Relaxed structures: F-43m ZnTe(110) on I-42d CdGeAs2(101)

3 cells of ZnTe(110) on 2 of CdGeAs2(101), with [001] along [010]; the film is strained by −1.3% and −2.1% in the plane and +1.4% along its normal. The learned potential PET-MAD placed the film on the substrate, for up to three pairs of terminations. DFT then relaxed up to 6 Å on each side of the interface, with the rest of the substrate held and the rest of the film rigid, and the same atoms of each slab alone.

The interface (40 As, 20 Cd, 20 Ge, 27 Te and 27 Zn atoms), relaxed in r2SCAN+rVV10:
134
Lattice="5.96 0 0 0 12.7451 0 0 0 60.48" pbc="T T F"
As 0.977 7.256 7.431
Cd 2.906 5.736 7.911
Cd 2.511 8.999 8.703
As 1.268 11.304 8.958
As 4.722 4.447 9.117
Ge 0.043 6.516 9.552
As 1.612 2.264 9.922
Ge 2.651 0.144 10.11
As 4.61 8.47 10.225
Ge 5.907 10.433 10.839
Ge 3.029 4.044 10.877
As 1.523 5.924 11.425
As 4.539 12.382 11.453
Cd 0.113 1.718 12.099
Cd 2.962 7.969 12.218
As 1.303 9.923 12.832
As 4.316 3.532 12.871
Cd 0 5.48 13.505
Cd 2.98 11.852 13.505
As 1.49 1.129 14.315
As 4.47 7.501 14.315
Ge 2.98 2.99 14.822
Ge 0 9.363 14.822
As 1.661 4.932 15.481
As 4.641 11.304 15.481
Ge 0 0.501 16.14
Ge 2.98 6.873 16.14
As 4.47 2.362 16.647
As 1.49 8.735 16.647
Cd 0 4.384 17.457
Cd 2.98 10.756 17.457
As 4.299 6.325 18.115
As 1.319 12.698 18.115
Cd 2.98 1.894 18.774
Cd 0 8.267 18.774
As 1.49 3.916 19.583
As 4.47 10.288 19.583
Ge 2.98 5.777 20.091
Ge 0 12.15 20.091
As 4.641 1.346 20.749
As 1.661 7.719 20.749
Ge 0 3.288 21.408
Ge 2.98 9.66 21.408
As 4.47 5.149 21.915
As 1.49 11.522 21.915
Cd 2.98 0.798 22.725
Cd 0 7.171 22.725
As 1.319 2.74 23.383
As 4.299 9.112 23.383
Cd 2.98 4.681 24.042
Cd 0 11.054 24.042
As 4.47 0.33 24.851
As 1.49 6.703 24.851
Ge 0 2.192 25.359
Ge 2.98 8.564 25.359
As 4.641 4.133 26.017
As 1.661 10.506 26.017
Ge 0 6.075 26.676
Ge 2.98 12.448 26.676
As 1.49 1.564 27.183
As 4.47 7.937 27.183
Cd 2.98 3.585 27.993
Cd 0 9.958 27.993
As 1.353 5.601 28.585
As 4.246 11.811 28.72
Cd 5.955 0.972 29.241
Cd 3.085 7.441 29.443
As 4.587 3.083 29.955
As 1.484 9.465 30.204
Ge 0.022 5.021 30.505
Ge 2.943 11.358 30.78
As 1.641 0.598 31.236
As 4.538 6.719 31.616
Ge 2.998 2.594 31.715
Ge 5.728 8.8 31.755
As 1.854 4.741 32.061
As 4.38 10.613 32.734
Cd 5.876 0.031 33.139
Cd 0.055 3.833 33.639
As 4.271 2.035 33.652
Te 1.426 8.176 34.972
Zn 3.075 10.233 34.969
Te 1.546 12.357 35.427
Zn 3.017 1.745 35.644
Te 1.586 3.906 35.931
Zn 2.717 6.191 35.903
Zn 0.218 8.284 37.369
Te 4.453 10.243 37.368
Zn 0.103 12.287 37.606
Te 4.554 1.691 37.743
Te 4.597 6.154 37.652
Zn 5.889 3.893 37.899
Te 1.506 8.201 39.712
Zn 3.137 10.245 39.707
Zn 3.01 1.732 39.837
Zn 3.058 6.118 39.803
Te 1.544 12.332 39.798
Te 1.594 3.935 39.895
Te 4.523 1.782 41.975
Zn 0.08 3.905 41.975
Te 4.523 6.03 41.975
Zn 0.08 8.153 41.975
Te 4.523 10.278 41.975
Zn 0.08 12.402 41.975
Zn 3.06 1.781 44.157
Te 1.543 3.906 44.157
Zn 3.06 6.029 44.157
Te 1.543 8.154 44.157
Zn 3.06 10.278 44.157
Te 1.543 12.403 44.157
Te 4.523 1.782 46.339
Zn 0.08 3.905 46.34
Te 4.523 6.03 46.339
Zn 0.08 8.153 46.34
Te 4.523 10.278 46.339
Zn 0.08 12.402 46.34
Zn 3.049 1.786 48.487
Te 1.524 3.911 48.538
Zn 3.049 6.034 48.487
Te 1.524 8.159 48.538
Zn 3.049 10.282 48.487
Te 1.524 12.408 48.538
Te 4.533 1.792 50.656
Te 4.533 6.04 50.656
Te 4.533 10.289 50.656
Zn 0.108 3.916 50.787
Zn 0.108 8.164 50.787
Zn 0.108 12.412 50.787
Zn 2.593 1.793 52.343
Zn 2.593 6.041 52.343
Zn 2.593 10.29 52.343
Te 1.367 3.918 53.089
Te 1.367 8.166 53.089
Te 1.367 12.414 53.089

The strained slab of F-43m ZnTe(110) alone (27 Te and 27 Zn atoms), relaxed in r2SCAN+rVV10:
54
Lattice="5.96 0 0 0 12.7451 0 0 0 32" pbc="T T F"
Te 1.357 3.913 7.069
Te 1.356 8.161 7.068
Te 1.358 12.409 7.069
Zn 2.579 1.789 7.817
Zn 2.579 6.037 7.817
Zn 2.58 10.283 7.816
Zn 0.098 3.913 9.371
Zn 0.098 8.161 9.371
Zn 0.098 12.409 9.371
Te 4.522 1.788 9.502
Te 4.522 6.037 9.502
Te 4.522 10.286 9.503
Te 1.517 3.908 11.618
Te 1.517 8.156 11.618
Te 1.517 12.404 11.617
Zn 3.04 1.782 11.671
Zn 3.04 6.031 11.671
Zn 3.041 10.279 11.671
Te 4.519 1.778 13.818
Zn 0.077 3.901 13.819
Te 4.519 6.026 13.818
Zn 0.077 8.15 13.819
Te 4.519 10.275 13.818
Zn 0.077 12.398 13.819
Zn 3.057 1.777 16.001
Te 1.539 3.902 16.001
Zn 3.057 6.026 16.001
Te 1.539 8.151 16.001
Zn 3.057 10.274 16.001
Te 1.539 12.399 16.001
Te 4.519 1.778 18.183
Zn 0.077 3.901 18.183
Te 4.519 6.026 18.183
Zn 0.077 8.15 18.183
Te 4.519 10.275 18.183
Zn 0.077 12.398 18.183
Zn 3.046 1.782 20.33
Zn 3.046 6.03 20.33
Zn 3.046 10.279 20.33
Te 1.521 3.907 20.381
Te 1.521 8.156 20.381
Te 1.521 12.404 20.381
Te 4.53 1.789 22.5
Te 4.53 6.037 22.5
Te 4.53 10.285 22.5
Zn 0.105 3.912 22.631
Zn 0.105 8.161 22.631
Zn 0.105 12.409 22.631
Zn 2.589 1.789 24.186
Zn 2.589 6.038 24.186
Zn 2.589 10.286 24.186
Te 1.364 3.914 24.932
Te 1.364 8.162 24.932
Te 1.364 12.411 24.932
